Relaxed structures from a DFT study of H on P's site in In4AsP3 (P-43m)

They can include metastable forms and reference structures, such as a clean host or a free molecule. Learned potentials proposed many of the starting structures, and made any amorphous part.

A periodic cell (As6HIn24P17, charge +3, net moment 1 μB), relaxed in DD-RSH-CAM:
48
Lattice="-5.9341 -5.9341 5.9341 -5.9341 5.9341 5.9341 -5.9341 0 -11.8683" pbc="T T T"
In -7.557 1.561 -7.506
P -8.835 -2.832 -6.048
As -5.967 0.107 -6.018
P -9.034 2.993 -5.999
In -10.046 -4.672 -4.937
In -7.41 -1.435 -4.445
In -10.428 1.506 -4.448
P -5.924 -2.885 -2.998
P -8.928 0.035 -3.024
P -3 0.043 -2.978
P -11.877 3.019 -3.034
P -5.95 2.984 -2.946
H -10.108 -4.909 -2.347
In -13.385 1.572 -1.641
In -7.367 -4.296 -1.49
In -4.434 -1.449 -1.505
In -7.481 1.53 -1.515
In -10.441 4.362 -1.461
In -10.192 -1.257 -1.294
P -8.916 -2.947 0.02
As -5.984 0.024 -0.03
As -0.139 0.023 -0.038
As -11.963 0.112 0.003
P -8.922 2.98 -0.007
In -13.219 -1.754 1.264
In -10.385 -4.413 1.504
In -7.456 -1.45 1.519
In -1.587 -1.483 1.527
In -4.518 1.548 1.473
In -10.353 1.554 1.544
In -7.494 4.468 1.504
P -5.958 -2.936 2.933
P -3.038 0.06 2.92
P -6.018 2.97 2.946
P -8.922 0.028 2.967
P -14.985 0.195 3.093
In -7.495 -4.337 4.363
In -4.502 -1.457 4.369
In -10.394 -1.432 4.417
In -4.558 4.462 4.357
In -7.488 1.525 4.451
P -8.977 -2.965 5.903
As -11.919 0.026 5.926
P -8.931 3.006 5.925
As -5.982 -0.036 5.964
In -7.643 -1.438 7.384
In -10.405 1.553 7.395
P -8.985 0.044 8.915

A periodic cell (As6HIn24P17, charge +1, atomic moments summing to 0.5 μB), relaxed in r2SCAN+rVV10:
48
Lattice="-5.9341 -5.9341 5.9341 -5.9341 5.9341 5.9341 -5.9341 0 -11.8683" pbc="T T T"
In -7.442 -1.483 -10.322
In -7.614 1.598 -7.512
In -10.38 -1.533 -7.391
In -10.446 4.519 -7.321
As -5.879 0.163 -6.11
P -8.792 -2.929 -5.964
P -8.971 2.999 -5.902
As -11.916 -0.144 -5.783
As -11.862 -5.769 -5.748
In -7.308 -1.414 -4.546
In -10.391 1.483 -4.411
In -10.151 -4.302 -4.319
P -8.801 0.023 -3.058
P -2.946 0.001 -2.961
P -11.854 2.979 -2.959
H -13.006 -2.969 -2.931
P -14.89 0.015 -2.881
In -10.116 -1.61 -1.629
In -4.396 -1.537 -1.53
In -13.308 1.468 -1.51
In -7.412 1.52 -1.512
In -10.31 4.444 -1.549
As -11.772 -0.147 -0.146
P -8.791 -3.022 0.002
As -5.929 -0.024 -0.026
P -8.883 2.973 -0.018
In -10.321 1.439 1.433
In -10.314 -4.417 1.495
In -13.314 -1.53 1.452
In -7.405 -1.501 1.521
In -4.504 1.505 1.531
In -7.43 4.404 1.534
P -11.834 -2.976 2.948
P -11.814 2.966 2.874
P -5.93 -2.978 2.992
P -14.714 -0.016 2.971
P -8.882 -0.016 2.971
P -3.043 -0.014 2.971
P -5.951 2.968 3.067
In -10.351 -1.511 4.421
In -13.248 1.492 4.415
In -7.438 -4.427 4.455
In -7.439 1.436 4.505
P -8.957 -3.015 5.945
As -11.818 -0.028 5.97
P -8.873 2.972 5.961
In -10.344 1.525 7.458
In -7.632 -1.598 7.559
